Relaxed structures: R-3m PtCoO2(01-12) on Fm-3m Cu(100)

4 cells of PtCoO2(01-12) on 11 of Cu(100), with [2-1-10] along [01-3]; the film is strained by +2.9% and −1.8% in the plane and −0.3% along its normal. The learned potential PET-MAD placed the film on the substrate, for up to three pairs of terminations. DFT then relaxed up to 6 Å on each side of the interface, with the rest of the substrate held and the rest of the film rigid, and the same atoms of each slab alone.

The interface (20 Co, 77 Cu, 40 O and 20 Pt atoms), relaxed in r2SCAN+rVV10:
157
Lattice="2.5239 5.0479 0 -10.0957 7.5718 0 0 0 35.84" pbc="T T F"
Cu -2.524 2.523 6.65
Cu 0 2.523 6.65
Cu -5.048 5.047 6.65
Cu -2.524 5.047 6.65
Cu 0 5.047 6.65
Cu 2.524 5.047 6.65
Cu -7.572 7.571 6.65
Cu -5.048 7.571 6.65
Cu -2.524 7.57 6.65
Cu -7.572 10.095 6.65
Cu -5.048 10.095 6.65
Cu -1.263 1.261 8.368
Cu -3.787 3.785 8.368
Cu -1.263 3.784 8.368
Cu 1.261 3.784 8.368
Cu -6.31 6.308 8.368
Cu -3.787 6.308 8.368
Cu -1.263 6.308 8.368
Cu -8.834 8.832 8.368
Cu -6.31 8.832 8.368
Cu -3.787 8.832 8.368
Cu -6.31 11.356 8.368
Cu 0.001 0.001 10.146
Cu -2.523 2.525 10.146
Cu 0.001 2.525 10.146
Cu -5.047 5.049 10.146
Cu -2.523 5.049 10.146
Cu 0.001 5.049 10.146
Cu -7.571 7.573 10.146
Cu -5.047 7.573 10.146
Cu -2.523 7.573 10.146
Cu -7.571 10.097 10.146
Cu -5.047 10.097 10.146
Cu -1.262 1.262 11.9
Cu -3.786 3.786 11.9
Cu -1.262 3.786 11.9
Cu 1.262 3.786 11.9
Cu -6.31 6.31 11.9
Cu -3.786 6.31 11.9
Cu -1.262 6.31 11.9
Cu -8.834 8.834 11.9
Cu -6.31 8.834 11.9
Cu -3.786 8.834 11.9
Cu -6.31 11.358 11.9
Cu -0.001 0.002 13.663
Cu -2.519 2.512 13.672
Cu -0.002 2.529 13.674
Cu 0 5.048 13.664
Cu -5.046 5.05 13.665
Cu -2.527 5.053 13.67
Cu -7.572 7.573 13.665
Cu -5.049 7.575 13.665
Cu -2.523 7.572 13.668
Cu -7.576 10.103 13.672
Cu -5.044 10.091 13.661
Cu -3.781 3.766 15.426
Cu -1.261 3.795 15.438
Cu -6.313 6.313 15.437
Cu -3.8 6.323 15.436
Cu -8.84 8.826 15.426
Cu -6.293 8.842 15.443
Cu -3.797 8.847 15.446
Cu -6.297 11.349 15.438
Cu -1.263 1.254 15.461
Cu 1.247 3.815 15.452
Cu -1.246 6.303 15.466
Cu -2.51 5.034 17.147
Cu -2.596 7.615 17.14
Cu -7.598 10.114 17.116
Cu -0.01 0.04 17.186
Cu -2.459 2.502 17.221
Cu -0.024 2.546 17.211
Cu -5.056 5.085 17.169
Cu -7.511 7.566 17.163
Cu -0.002 5.016 17.336
Cu -5.079 7.568 17.294
Cu -5.004 10.073 17.279
O -3.468 4.723 18.911
O -9.163 7.241 18.929
O -2.202 7.232 18.982
O -7.882 9.748 18.986
Co 0.538 1.421 19.407
Co -5.13 3.947 19.41
Pt -1.668 3.938 19.431
Co 1.798 3.948 19.411
Co -3.882 6.484 19.39
Pt -6.09 8.979 19.449
Pt -7.373 6.464 19.48
Pt -0.425 6.464 19.498
O 0.127 3.186 19.944
O -5.557 5.72 19.939
O 1.386 5.72 19.95
O -4.283 8.243 19.942
O -4.7 3.735 21.281
O -3.443 6.253 21.273
O -9.12 8.776 21.287
O -7.86 11.302 21.277
Pt -2.915 2.983 21.795
Co 0.558 2.973 21.771
Co -5.119 5.501 21.766
Pt -1.662 5.496 21.797
Co 1.822 5.498 21.771
Pt -7.335 8.026 21.801
Co -3.856 8.022 21.769
Pt -6.075 10.545 21.793
O -1.121 2.22 22.292
O 0.138 4.743 22.292
O -5.537 7.269 22.29
O -4.277 9.792 22.29
O -0.266 0.232 23.607
O 0.996 2.756 23.607
O -4.683 5.28 23.604
O -3.421 7.804 23.605
Co -0.684 2.001 24.117
Pt -2.893 4.526 24.117
Co 0.578 4.525 24.117
Pt -8.572 7.05 24.117
Co -5.101 7.049 24.117
Pt -1.631 7.049 24.117
Pt -7.31 9.573 24.117
Co -3.839 9.573 24.117
O -1.094 3.768 24.629
O -6.773 6.292 24.629
O 0.168 6.292 24.629
O -5.511 8.816 24.629
O -0.239 1.779 25.93
O 1.023 4.303 25.93
O -4.656 6.827 25.93
O -3.394 9.351 25.93
Pt -4.12 3.548 26.412
Pt -2.858 6.072 26.412
Pt -8.537 8.596 26.412
Pt -7.274 11.12 26.412
Co -0.644 3.544 26.459
Co -6.323 6.067 26.459
Co 0.618 6.067 26.459
Co -5.061 8.591 26.459
O -2.318 2.789 26.944
O -1.056 5.313 26.944
O -6.734 7.837 26.944
O -5.472 10.361 26.944
O -0.221 3.337 28.312
O -5.9 5.861 28.312
O 1.041 5.861 28.312
O -4.638 8.384 28.312
Co -1.978 2.615 28.749
Pt -4.065 5.096 28.704
Co -0.716 5.139 28.749
Pt -9.744 7.62 28.704
Pt -2.803 7.62 28.704
Co -6.395 7.662 28.749
Pt -8.482 10.144 28.704
Co -5.133 10.187 28.749
O -2.325 4.353 29.241
O -8.004 6.877 29.241
O -1.063 6.877 29.241
O -6.742 9.401 29.241

The strained slab of R-3m PtCoO2(01-12) alone (20 Co, 40 O and 20 Pt atoms), relaxed in r2SCAN+rVV10:
80
Lattice="2.5239 5.0479 0 -10.0957 7.5718 0 0 0 24" pbc="T T F"
O -3.43 4.705 6.851
O -9.109 7.228 6.851
O -2.168 7.228 6.851
O -7.847 9.752 6.851
Co 0.645 1.392 7.353
Co -5.034 3.916 7.353
Co 1.907 3.916 7.353
Pt -1.689 3.957 7.39
Co -3.772 6.44 7.353
Pt -7.368 6.481 7.39
Pt -0.427 6.481 7.39
Pt -6.106 9.005 7.39
O 0.152 3.194 7.804
O -5.527 5.718 7.804
O 1.414 5.718 7.804
O -4.265 8.242 7.804
O -4.698 3.742 9.168
O -3.436 6.266 9.168
O -9.115 8.79 9.168
O -7.853 11.313 9.168
Co 0.559 2.988 9.645
Co -5.12 5.512 9.645
Co 1.821 5.512 9.645
Co -3.858 8.036 9.645
Pt -2.914 2.986 9.689
Pt -1.652 5.51 9.689
Pt -7.331 8.034 9.689
Pt -6.069 10.558 9.689
O -1.121 2.232 10.175
O 0.141 4.756 10.175
O -5.538 7.28 10.175
O -4.276 9.804 10.175
O -0.265 0.244 11.489
O 0.997 2.768 11.489
O -4.682 5.292 11.489
O -3.42 7.815 11.489
Co -0.682 2.012 12.001
Pt -2.891 4.537 12.001
Co 0.58 4.536 12.001
Pt -8.57 7.061 12.001
Co -5.099 7.06 12.001
Pt -1.629 7.061 12.001
Pt -7.308 9.585 12.001
Co -3.837 9.584 12.001
O -1.093 3.779 12.513
O -6.772 6.303 12.513
O 0.169 6.303 12.513
O -5.51 8.827 12.513
O -0.238 1.791 13.815
O 1.024 4.314 13.815
O -4.655 6.838 13.815
O -3.393 9.362 13.815
Pt -4.118 3.559 14.296
Co -0.643 3.555 14.343
Co -6.322 6.079 14.343
Pt -2.856 6.083 14.296
Co 0.619 6.079 14.343
Pt -8.535 8.607 14.296
Co -5.059 8.603 14.343
Pt -7.273 11.131 14.296
O -2.316 2.801 14.828
O -1.054 5.324 14.828
O -6.733 7.848 14.828
O -5.471 10.372 14.828
O -0.219 3.348 16.197
O -5.898 5.872 16.197
O 1.043 5.872 16.197
O -4.636 8.396 16.197
Co -1.976 2.626 16.633
Pt -4.064 5.107 16.588
Co -0.714 5.15 16.633
Pt -9.743 7.631 16.588
Pt -2.802 7.631 16.588
Co -6.393 7.674 16.633
Pt -8.481 10.155 16.588
Co -5.131 10.198 16.633
O -2.324 4.364 17.125
O -8.003 6.888 17.125
O -1.062 6.888 17.125
O -6.741 9.412 17.125
